Relaxed surfaces of Mg4B6O12Te (I-43m)

Miller indices refer to the conventional cell with roughly a = 7.8 Å. A slab's termination, or an adsorbate's site, needn't be the most stable one. Unless it was free, the lattice is the bulk crystal's, which may come from another functional.

A (310) slab (30 B, 20 Mg, 60 O and 5 Te atoms), relaxed in r2SCAN with the first 45 atoms held:
115
Lattice="7.8086 0 0 -3.9043 12.3464 0 0 0 27.6776" pbc="T T F"
Mg 5.459 0.502 11.624
O 0.466 9.148 11.652
O -1.153 7.414 11.797
B -1.952 6.173 11.875
B 1.952 6.173 11.875
O -1.153 4.932 11.953
O 0.466 3.198 12.099
Mg -2.349 11.844 12.126
O -0.466 11.335 12.381
B 0 1.852 12.492
B 0 8.025 12.492
Mg 2.349 3.453 12.607
O 1.153 7.119 12.682
O 2.752 5.366 12.821
O 1.153 1.157 13.103
O 5.057 6.251 13.116
Te 3.904 9.877 13.11
O 6.656 2.042 13.398
O 5.057 0.289 13.537
Mg 6.254 3.955 13.612
B 3.904 5.556 13.727
B 0 11.729 13.727
O -0.466 8.419 13.839
O 4.371 4.209 14.121
Mg -2.349 7.91 14.093
B 1.952 1.235 14.344
B 5.856 1.235 14.344
O 2.752 2.476 14.266
O -1.153 12.34 14.422
Mg 1.555 6.906 14.596
O 0.466 10.606 14.568
O 3.438 6.397 14.85
B 3.904 3.087 14.962
B 0 9.26 14.962
Mg 2.349 10.861 15.077
O 5.057 2.181 15.151
O 6.656 0.428 15.29
O 1.153 1.313 15.585
Te 0 4.939 15.579
O 1.153 8.565 15.573
O -1.153 9.449 15.867
O 5.057 7.696 16.007
Mg -1.555 11.363 16.081
B 0 0.617 16.196
B 3.904 6.791 16.196
O 4.135 0.959 7.545
O 6.515 3.212 7.986
Mg 5.945 1.413 8.083
O 1.211 3.511 8.142
B -0.047 12.087 8.078
O 0.872 11.091 8.306
Mg 2.193 1.726 8.364
O -1.38 11.989 8.462
B -0.059 3.151 8.734
O -2.896 10.177 8.672
O 3.628 5.722 8.969
O 0.297 1.637 9.1
B 3.904 9.393 9.115
Mg 5.46 4.482 9.294
Mg 1.992 4.803 9.276
O 2.65 12.3 9.313
O 2.613 9.782 9.397
B -2.083 11.139 9.397
B 1.823 11.098 9.378
O 4.302 8.106 9.484
O -0.443 3.995 9.926
B -0.068 0.582 10.007
B 3.888 6.627 9.999
Mg -1.746 8.43 10.264
O -1.17 10.3 10.323
O -2.878 11.987 10.273
Te 3.862 2.499 10.551
O 5.164 6.161 10.591
O 1.157 11.158 10.703
O 2.799 6.966 10.948
O 1.176 5.243 11.053
B -0.018 4.339 11.246
Mg 2.317 8.853 11.167
B -0.012 10.493 11.258
O 7.306 1.024 11.368
Mg 1.635 3.047 16.212
O 3.489 3.522 16.322
O -3.46 11.644 16.6
O 2.729 9.893 16.705
B -1.983 8.656 16.774
B 1.978 8.651 16.778
O 2.764 7.409 16.918
Mg 5.244 1.796 17.084
O 4.42 5.696 17.097
O 7.274 1.433 17.314
B 3.926 4.396 17.418
B 3.865 10.484 17.483
O -2.766 9.585 17.554
O -1.094 7.912 17.709
O 5.024 3.586 18.118
O 1.196 8.702 18.077
O 1.276 2.69 18.208
Te 3.659 0.097 18.336
B -0.03 2.209 18.299
O 2.78 4.558 18.397
B -0.178 8.638 18.489
Mg 5.593 6.565 18.59
Mg 2.241 6.93 18.835
O 3.514 10.786 18.825
B 6.1 3.748 18.933
B 1.737 3.848 18.888
Mg 1.565 10.493 18.991
O 6.87 2.645 19.216
O -1.296 4.975 19.39
O 0.431 6.571 19.48
O -0.515 9.452 19.479
Mg -2.559 9.797 19.508
B 0.084 5.332 19.656
O 0.976 4.3 19.913
Te 4.132 7.555 20.689

A (100) slab (18 B, 12 Mg, 36 O and 3 Te atoms), relaxed in r2SCAN:
69
Lattice="7.8086 0 0 0 7.8086 0 0 0 26.0329" pbc="T T F"
B 3.904 0 6.557
O 4.77 0.905 6.577
O 3.039 6.903 6.577
Mg 5.948 1.863 7.755
Mg 1.861 5.946 7.755
O 6.53 3.623 7.859
O 1.278 4.185 7.859
Te 0 0 8.662
O 2.742 2.549 8.745
O 5.067 5.259 8.745
B 1.698 3.476 8.847
B 6.111 4.333 8.847
B 3.664 1.909 9.513
O 4.982 2.125 9.479
O 2.827 5.683 9.479
B 4.145 5.899 9.513
O 1.17 3.449 10.231
O 6.639 4.359 10.231
O 3.174 0.997 10.429
O 4.635 6.812 10.429
Mg 1.255 1.454 10.581
Mg 6.554 6.355 10.581
B 0 3.904 11.025
B 3.904 0 11.261
Mg 5.493 2.428 11.348
Mg 2.316 5.38 11.348
O 7.358 2.732 11.839
O 0.451 5.077 11.839
O 4.995 0.626 11.994
O 2.814 7.183 11.994
O 1.113 1.099 12.488
O 6.695 6.71 12.488
B 1.97 0 13.016
B 5.839 0 13.016
B 0 1.902 13.016
Te 3.904 3.904 13.016
B 0 5.906 13.016
O 6.695 1.099 13.545
O 1.113 6.71 13.545
O 2.814 0.626 14.039
O 4.995 7.183 14.039
O 0.451 2.732 14.194
O 7.358 5.077 14.194
Mg 2.316 2.428 14.685
Mg 5.493 5.38 14.685
B 3.904 0 14.772
B 0 3.904 15.008
Mg 6.554 1.454 15.451
Mg 1.255 6.355 15.451
O 4.635 0.997 15.604
O 3.174 6.812 15.604
O 6.639 3.449 15.802
O 1.17 4.359 15.802
B 4.145 1.909 16.52
B 3.664 5.899 16.52
O 2.827 2.125 16.553
O 4.982 5.683 16.553
B 6.111 3.476 17.186
B 1.698 4.333 17.186
O 5.067 2.549 17.288
O 2.742 5.259 17.288
Te 0 0 17.371
O 1.278 3.623 18.173
O 6.53 4.185 18.173
Mg 1.861 1.863 18.278
Mg 5.948 5.946 18.278
B 3.904 0 19.476
O 3.039 0.905 19.455
O 4.77 6.903 19.455

A (310) slab (30 B, 20 Mg, 60 O and 5 Te atoms), relaxed in r2SCAN with the first 40 atoms held:
115
Lattice="7.8086 0 0 -3.9043 12.3464 0 0 0 26.66" pbc="T T F"
Mg -2.349 11.844 11.109
O -0.466 11.335 11.363
B 0 1.852 11.475
B 0 8.025 11.475
Mg 2.349 3.453 11.59
O 1.153 7.119 11.664
O 2.752 5.366 11.804
O 1.153 1.157 12.086
O 5.057 6.251 12.099
Te 3.904 9.877 12.092
O 6.656 2.042 12.381
O 5.057 0.289 12.52
Mg 6.254 3.955 12.594
B 3.904 5.556 12.709
B 0 11.729 12.709
O -0.466 8.419 12.821
O 4.371 4.209 13.103
Mg -2.349 7.91 13.076
O 2.752 2.476 13.249
B 1.952 1.235 13.327
B 5.856 1.235 13.327
O -1.153 12.34 13.405
Mg 1.555 6.906 13.578
O 0.466 10.606 13.55
O 3.438 6.397 13.832
B 3.904 3.087 13.944
B 0 9.26 13.944
O 5.057 2.181 14.134
Mg 2.349 10.861 14.059
O 6.656 0.428 14.273
O 1.153 1.313 14.568
Te 0 4.939 14.561
O 1.153 8.565 14.555
O -1.153 9.449 14.85
O 5.057 7.696 14.989
Mg -1.555 11.363 15.064
B 0 0.617 15.179
B 3.904 6.791 15.179
O 3.438 3.48 15.29
Mg 1.555 2.972 15.545
O 1.287 3.524 7.314
O -1.321 11.962 7.284
Mg 2.108 1.41 7.54
O -2.918 10.207 7.813
O 3.765 5.767 7.903
O 0.198 1.696 8.106
B 0.269 3.058 8.072
B 3.959 9.377 8.234
Mg 2.149 4.897 8.323
B -1.955 11.289 8.269
O 2.871 12.095 8.376
O 4.377 8.082 8.534
Mg 5.33 4.565 8.594
O 2.625 9.699 8.585
O -0.559 3.916 8.824
B 2.217 11.034 8.828
B -0.049 0.575 9.041
B 3.948 6.679 8.981
O -2.688 12.219 9.239
O -1.084 10.399 9.272
Te 3.834 2.494 9.399
Mg -1.707 8.595 9.366
O 5.132 6.148 9.663
O 1.177 11.236 9.69
O 2.753 6.89 9.847
O 1.121 5.218 10.001
O 7.276 1.014 10.35
B -0.037 4.333 10.25
B -0.016 10.525 10.25
Mg 2.284 8.692 10.375
O 0.424 9.143 10.589
Mg 5.389 0.632 10.664
O -1.113 7.396 10.768
O -1.15 4.917 10.936
B 1.947 6.133 10.86
B -1.936 6.173 10.905
O 0.477 3.176 10.982
O -3.437 11.6 15.502
O 2.851 9.8 15.622
B 2.002 8.611 15.809
B -1.956 8.676 15.842
O 4.419 5.65 15.947
O 2.758 7.338 15.878
O 7.298 1.45 16.247
Mg 5.349 1.823 16.164
B 3.868 4.367 16.425
B 3.905 10.453 16.398
Mg -1.584 6.044 16.497
O -2.728 9.601 16.641
O -1.122 7.871 16.704
O 5.051 3.622 16.999
O 1.21 8.707 16.975
Te 0.135 12.076 17.13
O 1.061 2.823 17.349
O 2.795 4.556 17.323
B -0.023 1.898 17.597
B 0.021 8.118 17.619
O 3.43 10.983 17.685
Mg 2.508 6.478 17.816
B 6.101 3.698 17.89
O 0.482 6.621 17.95
O -1.187 4.975 18.136
O 6.647 2.535 18.25
O 0.419 0.796 18.41
B 1.94 3.554 18.362
B 0.16 5.379 18.447
B -3.475 11.76 18.435
Mg 1.64 9.797 18.564
O -0.256 8.902 18.727
Mg -2.153 9.385 18.736
Mg 2.349 0.884 19.012
O 1.082 4.601 18.994
O 2.671 2.737 19.136
O -2.459 11.28 19.168
Te 3.496 8.044 19.816

A (110) slab (24 B, 16 Mg, 48 O and 4 Te atoms), relaxed in r2SCAN with the first 36 atoms held:
92
Lattice="6.7624 0 0 -2.2541 12.7513 0 0 0 25.363" pbc="T T F"
B 1.127 0.797 11.863
B 1.127 5.579 11.863
B 3.381 7.173 11.863
B 3.381 11.954 11.863
O 2.523 0.372 12.098
O 1.062 4.121 12.098
O 2.523 5.995 12.113
O 4.778 6.748 12.098
O 3.316 10.496 12.098
O -1.985 12.371 12.113
Mg 3.61 4.458 12.681
Mg -0.898 10.833 12.681
O 4.778 0.008 12.758
O 0.654 1.874 12.758
O 0.269 6.384 12.758
O 2.908 8.25 12.758
B 3.381 0 13.243
B 1.127 3.188 13.243
B -1.127 6.376 13.243
B 3.381 9.564 13.243
O 2.523 3.196 13.728
O 5.162 5.062 13.728
O 4.778 9.572 13.728
O 0.654 11.438 13.728
Mg 5.865 1.27 13.805
Mg 1.356 7.645 13.805
O 3.316 0.933 14.388
O 4.778 2.807 14.374
O 0.269 3.56 14.388
O -1.192 7.309 14.388
O 0.269 9.183 14.374
O 2.523 9.936 14.388
B 3.381 2.391 14.623
B 5.635 3.985 14.623
B -1.127 8.767 14.623
B 1.127 10.36 14.623
O 4.617 9.792 7.07
O 0.74 11.815 7.08
O 2.698 2.962 7.425
O 5.26 4.414 7.592
Mg -0.809 10.917 7.74
Mg 5.364 2.313 7.935
B 3.688 9.557 7.954
B 1.162 12.649 7.975
B 1.572 2.96 8.111
B 5.661 5.609 8.124
O 0.621 1.904 8.215
Mg 3.428 4.569 8.223
O 0.186 6.037 8.182
O 4.784 0.274 8.262
O 3.12 8.326 8.278
O 2.442 6.084 8.849
O 4.755 6.455 8.834
O 3.16 10.601 8.823
O -1.932 12.324 8.813
O 2.545 0.496 8.946
O 1.26 4.011 9.015
B 1.096 0.735 9.12
B 1.134 5.591 9.129
B 3.339 7.188 9.08
B 3.443 12.009 9.081
Te -0.092 9.685 10.292
Mg -0.938 7.109 10.436
Mg 2.627 9.544 10.435
Mg 3.662 0.638 10.548
O 0.986 1.3 10.488
Te 4.486 3.186 10.516
O 0.622 5.818 10.49
O 3.375 7.684 10.482
O 2.967 12.247 10.479
Mg 0.408 3.166 10.573
O 2.927 2.684 16.028
Mg 1.357 3.978 16.033
O 5.52 4.518 16.013
O -1.521 9.008 16.016
O 1.01 10.809 16.014
Te -2.133 12.634 16.037
Mg 4.817 6.463 16.058
Mg 3.59 10.041 16.114
Mg 0.588 12.681 16.055
Te 2.133 6.508 16.225
B 3.699 2.267 17.095
B 5.693 3.688 17.096
B -0.767 8.466 17.172
B 1.247 9.956 17.208
O 3.833 0.984 17.438
O 0.101 3.14 17.426
O -1.058 7.253 17.547
O 2.479 9.939 17.648
O 0.158 9.321 17.731
O 4.572 3.141 17.765
Mg 5.819 1.404 17.9

A (211) slab (24 B, 16 Mg, 48 O and 4 Te atoms), relaxed in r2SCAN with the first 38 atoms held:
92
Lattice="6.7624 0 0 0 11.043 0 0 0 27.0713" pbc="T T F"
O 5.57 1.616 11.289
O 5.57 9.427 11.289
B 3.381 4.141 11.425
B 3.381 6.902 11.425
Mg 5.865 5.521 11.573
O 4.778 3.906 11.85
O 4.778 7.137 11.85
Te 2.254 0 12.222
Mg 4.948 0 12.222
B 5.635 2.761 12.222
O 0.269 3.246 12.214
O 0.269 7.797 12.214
B 5.635 8.282 12.222
O 2.523 3.891 12.603
O 2.523 7.152 12.603
O 0.654 5.521 12.782
B 1.127 4.141 13.019
B 1.127 6.902 13.019
O 5.162 2.275 13.536
O 5.162 8.768 13.536
O 5.57 0 14.088
Mg 3.61 3.322 14.14
Mg 3.61 7.721 14.14
O 1.062 3.906 14.477
O 1.062 7.137 14.477
B 5.635 1.38 14.613
B 5.635 9.663 14.613
Mg 1.356 0 14.761
O 0.269 1.616 15.037
O 0.269 9.427 15.037
O 2.523 2.275 15.401
B 1.127 2.761 15.41
Mg 0.439 5.521 15.41
Te 4.508 5.521 15.41
B 1.127 8.282 15.41
O 2.523 8.768 15.401
O 4.778 1.63 15.791
O 4.778 9.413 15.791
O 0.281 8.798 7.139
Mg 5.592 7.754 7.757
O 1.089 11.022 7.816
Mg 5.323 3.774 7.946
O 3.417 3.834 8.126
O 3.699 7.078 8.108
B 0.911 9.508 8.101
O 2.401 9.185 8.501
B 1.286 1.035 8.597
Mg 3.545 10.739 8.587
O 2.626 1.504 8.679
Mg 2.867 5.538 8.894
Te 0.132 5.596 8.927
B 3.367 8.162 8.961
O 4.677 8.982 9.012
O 4.869 2.307 9.062
B 3.43 2.761 9.076
O 0.364 1.661 9.432
O 0.243 9.42 9.468
O 5.209 0.061 9.587
B 5.669 1.397 9.839
B 5.655 9.69 9.841
O 2.91 7.762 10.339
O 2.938 3.176 10.392
O 3.318 5.501 10.88
Mg 1.366 8.811 10.902
Mg 1.388 2.227 11.035
O 2.935 11.027 15.857
B 3.378 9.704 16.146
B 3.383 1.356 16.17
O 0.571 3.256 16.723
O 0.724 7.828 16.734
O 1.316 5.527 17.184
Mg 6.124 9.192 17.278
Mg 5.792 2.108 17.44
O 3.31 1.489 17.601
O 3.247 9.425 17.676
B 1.114 4.11 17.801
B 1.226 6.887 17.756
Mg 3.526 5.174 17.956
B 3.546 8.145 18.111
O 2.406 3.659 18.216
O 2.668 7.126 18.227
O 4.885 3.596 18.325
O 4.912 7.933 18.4
B 2.85 2.393 18.634
Mg 2.615 0.078 18.867
B 5.737 4.436 18.879
B 5.742 6.881 18.86
O 0.308 7.048 18.861
O 0.293 4.255 18.959
Te 6.623 0.039 19.056
O 5.109 5.713 19.192
O 2.767 1.807 19.795

A (411) slab (36 B, 24 Mg, 72 O and 6 Te atoms), relaxed in r2SCAN with the first 54 atoms held:
138
Lattice="11.043 0 0 -5.5215 11.7129 0 0 0 25.7979" pbc="T T F"
Mg 5.521 0.011 10.717
O 5.521 6.427 10.841
B -2.761 11.062 10.904
B 2.761 11.062 10.904
O -3.246 9.716 11.276
O 3.246 9.716 11.276
B 4.141 6.507 11.364
B 6.902 6.507 11.364
O -1.616 4.364 11.829
O 1.616 4.364 11.829
Te 0 7.809 11.824
O 5.521 9.501 11.928
O 3.246 0.162 12.039
O 7.797 0.162 12.039
Mg 2.199 1.82 12.199
Mg 8.844 1.82 12.199
Mg 5.521 4.158 12.183
O 3.906 5.279 12.152
O 7.137 5.279 12.152
O 3.891 7.653 12.264
O 7.152 7.653 12.264
B -4.141 9.11 12.284
B 4.141 9.11 12.284
Mg 0 5.217 12.557
B 2.761 4.555 12.744
B 8.282 4.555 12.744
O 0 11.633 12.681
O 3.246 3.209 13.116
O 7.797 3.209 13.116
B 4.141 0 13.204
B 6.902 0 13.204
Te 0 1.301 13.665
O -3.906 9.57 13.669
O 3.906 9.57 13.669
O 5.521 2.994 13.768
O -2.275 5.368 13.88
O 2.275 5.368 13.88
Mg 3.322 7.025 14.039
Mg 7.721 7.025 14.039
Mg 0 9.364 14.023
O -1.616 10.485 13.993
O 1.616 10.485 13.993
O 3.891 1.146 14.104
O 7.152 1.146 14.104
B 4.141 2.603 14.125
B 6.902 2.603 14.125
Mg 5.521 10.423 14.398
O 0 5.126 14.522
B -2.761 9.761 14.585
B 2.761 9.761 14.585
B -1.38 5.206 15.045
B 1.38 5.206 15.045
O -2.275 8.415 14.957
O 2.275 8.415 14.957
O 0 8.529 7.011
B -1.138 8.328 7.756
B 1.138 8.328 7.756
Te 5.521 8.925 8.106
O -1.92 9.486 8.107
O 1.92 9.486 8.107
O 0 10.93 8.243
O 3.977 5.219 8.289
O 7.066 5.219 8.289
O 2.272 1.627 8.366
O 8.771 1.627 8.366
Mg 3.308 3.166 8.42
Mg 7.734 3.166 8.42
O -1.477 7.237 8.424
O 1.477 7.237 8.424
Mg 5.521 6.303 8.721
B -1.223 10.506 8.716
B 1.223 10.506 8.716
O 0 1.076 9.043
B 3.129 5.466 9.295
B 7.914 5.466 9.295
Mg 0 6.248 9.325
B 1.368 1.401 9.364
B 9.675 1.401 9.364
O 2.188 4.488 9.461
O 8.855 4.488 9.461
Mg -3.025 8.454 9.591
Mg 3.025 8.454 9.591
Te 5.521 2.583 9.947
O -1.572 10.891 9.967
O 1.572 10.891 9.967
O 0 4.419 10.129
Mg 5.521 10.91 10.065
O 3.268 6.554 10.19
O 7.775 6.554 10.19
O 1.716 0.068 10.292
O 9.327 0.068 10.292
O 1.466 2.459 10.505
O 9.577 2.459 10.505
B -1.318 3.863 10.473
B 1.318 3.863 10.473
O 3.958 3.02 15.499
O 7.085 3.02 15.499
Mg 0 3.062 15.655
Te 5.521 6.37 15.663
O 0 8.314 15.742
O -3.195 10.565 15.773
O 3.195 10.565 15.773
Mg 3.498 0.482 15.908
Mg 7.545 0.482 15.908
O -1.68 4.05 15.91
O 1.68 4.05 15.91
O -1.607 6.393 15.993
O 1.607 6.393 15.993
B -1.412 7.827 15.96
B 1.412 7.827 15.96
O 5.521 10.26 16.29
B 2.898 3.267 16.443
B 8.145 3.267 16.443
Mg 5.521 3.614 16.707
O 2.31 1.891 16.779
O 8.733 1.891 16.779
B -4.187 10.462 16.869
B 4.187 10.462 16.869
B 1.25 1.223 17.313
B 9.793 1.223 17.313
O 0 1.893 17.347
Mg 2.911 5.657 17.343
Mg 8.132 5.657 17.343
O -1.724 8.398 17.354
O 1.724 8.398 17.354
O 3.541 3.901 17.538
O 7.502 3.901 17.538
Mg 0 9.422 17.498
O -4.113 11.658 17.674
O 4.113 11.658 17.674
Te 5.521 0.325 17.809
O -3.965 9.302 17.768
O 3.965 9.302 17.768
B -3.034 8.305 17.863
B 3.034 8.305 17.863
Mg 5.521 7.936 17.955
O 3.527 7.16 18.385
O 7.516 7.16 18.385

A (111) slab (30 B, 20 Mg, 60 O and 5 Te atoms), relaxed in r2SCAN with the first 46 atoms held:
115
Lattice="11.043 0 0 5.5215 9.5635 0 0 0 25.3614" pbc="T T F"
O 9.427 2.815 10.581
O 12.659 2.815 10.581
O 7.152 6.756 10.581
O 14.934 6.756 10.581
O 8.768 9.555 10.581
O 13.318 9.555 10.581
Mg 5.521 3.188 10.751
O 5.521 0.56 10.966
O 3.246 4.502 10.966
O 7.797 4.502 10.966
B 4.141 0.797 11.439
B 6.902 0.797 11.439
O 3.906 2.255 11.374
O 7.137 2.255 11.374
B 2.761 3.188 11.439
B 8.282 3.188 11.439
O 5.521 5.054 11.374
B 4.141 5.579 11.439
B 6.902 5.579 11.439
Mg 11.043 2.539 11.668
Mg 7.721 8.294 11.668
Mg 14.365 8.294 11.668
Te 0 0 12.566
O 3.891 0.381 12.835
O 7.152 0.381 12.835
O 2.275 3.18 12.835
O 8.768 3.18 12.835
O 3.906 6.003 12.835
O 7.137 6.003 12.835
Mg 11.043 6.376 13.005
O 11.043 3.748 13.22
O 8.768 7.689 13.22
O 13.318 7.689 13.22
O 9.427 5.443 13.628
O 12.659 5.443 13.628
O 11.043 8.241 13.628
B 9.663 3.985 13.693
B 12.423 3.985 13.693
B 8.282 6.376 13.693
B 13.804 6.376 13.693
B 9.663 8.767 13.693
B 12.423 8.767 13.693
Mg 3.322 1.918 13.922
Mg 7.721 1.918 13.922
Mg 5.521 5.727 13.922
Te 5.521 3.188 14.82
Te 5.521 3.188 6.065
Mg 3.518 2.031 7.511
Mg 7.525 2.031 7.511
Mg 5.521 5.502 7.511
O 3.952 0.375 8.335
O 7.091 0.375 8.335
O 2.3 3.235 8.335
O 8.743 3.235 8.335
O 3.87 5.954 8.335
O 7.173 5.954 8.335
Mg 0 0 8.646
O 11.043 2.637 8.808
O 7.805 8.245 8.808
O 14.281 8.245 8.808
O 1.662 0.959 8.902
O 9.381 0.959 8.902
O 5.521 7.645 8.902
B 9.652 2.44 9.113
B 12.434 2.44 9.113
B 6.939 7.138 9.113
B 15.147 7.138 9.113
B 8.331 9.548 9.113
B 13.755 9.548 9.113
Mg 8.664 5.002 9.153
Mg 13.422 5.002 9.153
Mg 11.043 9.122 9.153
Te 11.043 6.376 10.12
O 9.45 3.583 15.127
O 12.636 3.583 15.127
O 7.828 6.392 15.127
O 14.258 6.392 15.127
O 9.421 9.151 15.127
O 12.665 9.151 15.127
Mg 0 0 15.184
O 2.252 1.3 15.422
O 8.791 1.3 15.422
O 5.521 6.963 15.422
O 11.043 1.846 15.886
B 9.704 2.362 15.917
B 12.382 2.362 15.917
B 6.897 7.223 15.917
B 15.189 7.223 15.917
O 7.12 8.641 15.886
O 14.966 8.641 15.886
B 8.236 9.542 15.917
B 13.85 9.542 15.917
Mg 9.154 5.285 16.066
Mg 12.932 5.285 16.066
Mg 11.043 8.557 16.066
O 3.225 0.135 17.325
O 7.818 0.135 17.325
O 1.729 2.725 17.325
O 9.314 2.725 17.325
O 4.026 6.703 17.325
O 7.017 6.703 17.325
Mg 5.521 3.188 17.438
O 5.521 0.58 17.631
O 3.263 4.492 17.631
O 7.78 4.492 17.631
Te 11.043 6.376 17.645
B 4.16 0.945 17.733
B 6.883 0.945 17.733
B 2.899 3.13 17.733
B 8.144 3.13 17.733
B 4.26 5.488 17.733
B 6.783 5.488 17.733
O 3.956 2.284 18.179
O 7.087 2.284 18.179
O 5.521 4.996 18.179

A (321) slab (30 B, 20 Mg, 60 O and 5 Te atoms), relaxed in r2SCAN with the first 44 atoms held:
115
Lattice="6.7624 0 0 -2.2541 16.8684 0 0 0 25.1215" pbc="T T F"
O 2.523 10.694 10.597
O 0.269 7.364 10.723
Mg -0.898 16.858 10.87
O 4.778 11.273 11.079
O 3.316 16.222 11.09
B 5.635 7.531 11.179
O 5.162 8.931 11.208
B 3.381 11.748 11.179
O 2.908 5.601 11.334
O 0.269 10.566 11.339
O 3.316 3.262 11.446
B 3.381 1.807 11.701
B -1.127 10.242 11.701
Te 0 14.459 11.701
Mg 2.693 14.459 11.701
O 4.778 1.496 12.073
Mg 5.865 3.135 12.107
Mg 1.356 6.515 12.125
B 5.635 0.301 12.222
B 3.381 4.518 12.222
O 0.269 0.779 12.306
O 5.57 7.024 12.566
O 2.908 11.976 12.561
O 4.778 4.669 12.684
O 2.523 1.339 12.81
Mg 1.356 10.834 12.956
O 0.269 5.248 13.166
O -1.192 10.197 13.177
B 1.127 1.506 13.266
O 0.654 2.906 13.295
B 5.635 5.723 13.266
O 2.523 4.541 13.426
O 2.908 16.445 13.421
O 3.316 14.106 13.533
B 1.127 4.217 13.788
Te 2.254 8.434 13.788
Mg 4.948 8.434 13.788
B 3.381 12.651 13.788
Mg 3.61 0.49 14.212
O 4.778 12.34 14.16
Mg -0.898 13.979 14.194
B -1.127 11.145 14.309
B 3.381 15.362 14.309
O 0.269 11.623 14.393
O 0.292 0.754 7.216
O -1.084 15.281 7.358
Mg 5.641 1.752 8.023
O 0.446 13.661 8.034
B -0.954 14.126 7.964
B -1.307 16.75 7.988
Mg 1.37 15.515 8.06
O 2.588 12.656 8.273
O 2.421 0.095 8.424
O 0.309 7.181 8.352
O 3.71 2.224 8.458
B 1.26 12.581 8.491
O 4.894 13.339 8.643
Mg 5.663 5.963 8.781
O 4.725 0.194 8.924
O 3.701 5.345 8.982
B 3.379 1.02 9.076
B 3.439 13.495 9.084
O 2.946 14.844 9.09
O 0.631 11.618 9.222
O -1.97 16.46 9.325
Mg 2.909 3.674 9.409
B 0.933 7.736 9.409
O 1.168 9.252 9.379
Te 0.141 3.618 9.612
B 3.419 16.207 9.604
O 2.453 7.335 9.786
B 3.402 6.245 10.016
Mg 3.41 8.951 10.063
B 1.136 10.423 10.081
Mg -0.888 12.473 10.119
O 4.735 6.925 10.263
O 2.938 1.094 10.509
O 3.395 13.051 10.522
O 1.047 0.992 14.636
O 5.171 5.922 14.699
O -1.975 15.479 14.737
Mg 3.856 4.411 14.85
O 2.508 12.232 14.961
O 0.977 4.174 15.309
B 1.098 12.42 15.316
O 0.248 16.123 15.351
B -1.228 16.563 15.409
O 0.563 13.729 15.498
O 2.536 15.387 15.471
O -0.977 8.109 15.572
O 5.178 10.465 15.572
B 5.604 6.598 15.878
B 1.187 5.305 16
B 1.192 15.238 15.989
Mg 0.153 1.912 16.052
Mg 1.02 7.993 16.076
O 2.54 5.606 16.309
Te 4.272 2.291 16.418
O 0.238 6.221 16.368
B -1.155 9.37 16.404
Mg 3.83 11.768 16.364
O 0.417 0.028 16.669
O 0.969 11.833 16.8
O 4.653 6.434 16.94
B 3.335 6.59 16.871
O 0.248 9.541 17.009
B 1.186 10.526 17.03
O 2.546 10.165 17.222
Mg 3.432 15.67 17.198
O 2.682 7.78 17.287
B 3.337 9.025 17.35
O 1.341 15.158 17.389
O 4.655 9.17 17.461
Mg 0.229 13.622 17.572
Te 4.466 13.337 18.475

A (110) slab (24 B, 16 Mg, 48 O and 4 Te atoms), relaxed in r2SCAN with the first 30 atoms held:
92
Lattice="6.7624 0 0 -2.2541 12.7513 0 0 0 25.363" pbc="T T F"
O 3.316 0.933 11.066
O 4.778 2.807 11.051
O 0.269 3.56 11.066
O -1.192 7.309 11.066
O 0.269 9.183 11.051
O 2.523 9.936 11.066
B 3.381 2.391 11.301
B 5.635 3.985 11.301
B -1.127 8.767 11.301
B 1.127 10.36 11.301
Te 0 0 12.681
Mg 2.693 0 12.681
O 2.908 2.627 12.681
Mg 1.356 3.836 12.681
O 5.57 4.51 12.681
Te 2.254 6.376 12.681
Mg 4.948 6.376 12.681
O 5.162 9.003 12.681
Mg 3.61 10.212 12.681
O 1.062 10.886 12.681
B 3.381 2.391 14.062
B 5.635 3.985 14.062
B -1.127 8.767 14.062
B 1.127 10.36 14.062
O 3.316 0.933 14.297
O 4.778 2.807 14.312
O 0.269 3.56 14.297
O -1.192 7.309 14.297
O 0.269 9.183 14.312
O 2.523 9.936 14.297
Te 0.057 9.699 6.66
Mg -1.085 7.16 7.027
O 3.712 7.68 7.075
O 0.015 5.573 7.243
Mg 2.597 9.2 7.393
B 0.49 5.272 8.425
B 3.58 7.172 8.405
O 2.557 0.466 8.838
O 1.132 4.053 8.77
O 2.641 6.212 8.77
O 4.927 6.893 8.838
O 3.276 10.636 8.766
O -1.854 12.279 8.911
B 1.242 0.667 9.038
B 3.544 11.935 9.011
Mg -0.63 10.487 9.175
O 2.895 8.434 9.29
O 4.882 0.094 9.449
O 0.638 1.808 9.461
Mg 3.331 4.64 9.458
O 0.226 6.111 9.578
B 3.409 0.021 9.911
B 1.127 3.207 9.889
B 3.377 9.584 9.934
B 5.619 6.364 9.954
Mg 1.529 7.382 10.201
O 0.714 11.438 10.346
O 2.521 3.149 10.396
O 5.046 5.032 10.412
O 4.784 9.603 10.372
Mg 5.874 1.369 10.595
Mg 5.874 1.369 14.768
O 2.521 3.149 14.967
O 5.046 5.032 14.951
O 4.784 9.603 14.991
O 0.714 11.438 15.017
Mg 1.529 7.382 15.162
B 5.619 6.364 15.409
B 3.377 9.584 15.429
B 3.409 0.021 15.452
B 1.127 3.207 15.474
O 0.226 6.111 15.785
O 4.882 0.094 15.914
O 0.638 1.808 15.902
Mg 3.331 4.64 15.905
O 2.895 8.434 16.073
Mg -0.63 10.487 16.188
B 1.242 0.667 16.325
B 3.544 11.935 16.352
O 2.557 0.466 16.525
O 4.927 6.893 16.524
O -1.854 12.279 16.452
O 1.132 4.053 16.593
O 2.641 6.212 16.593
O 3.276 10.636 16.597
B 0.49 5.272 16.938
B 3.58 7.172 16.958
Mg 2.597 9.2 17.97
O 0.015 5.573 18.12
Mg -1.085 7.16 18.336
O 3.712 7.68 18.288
Te 0.057 9.699 18.703
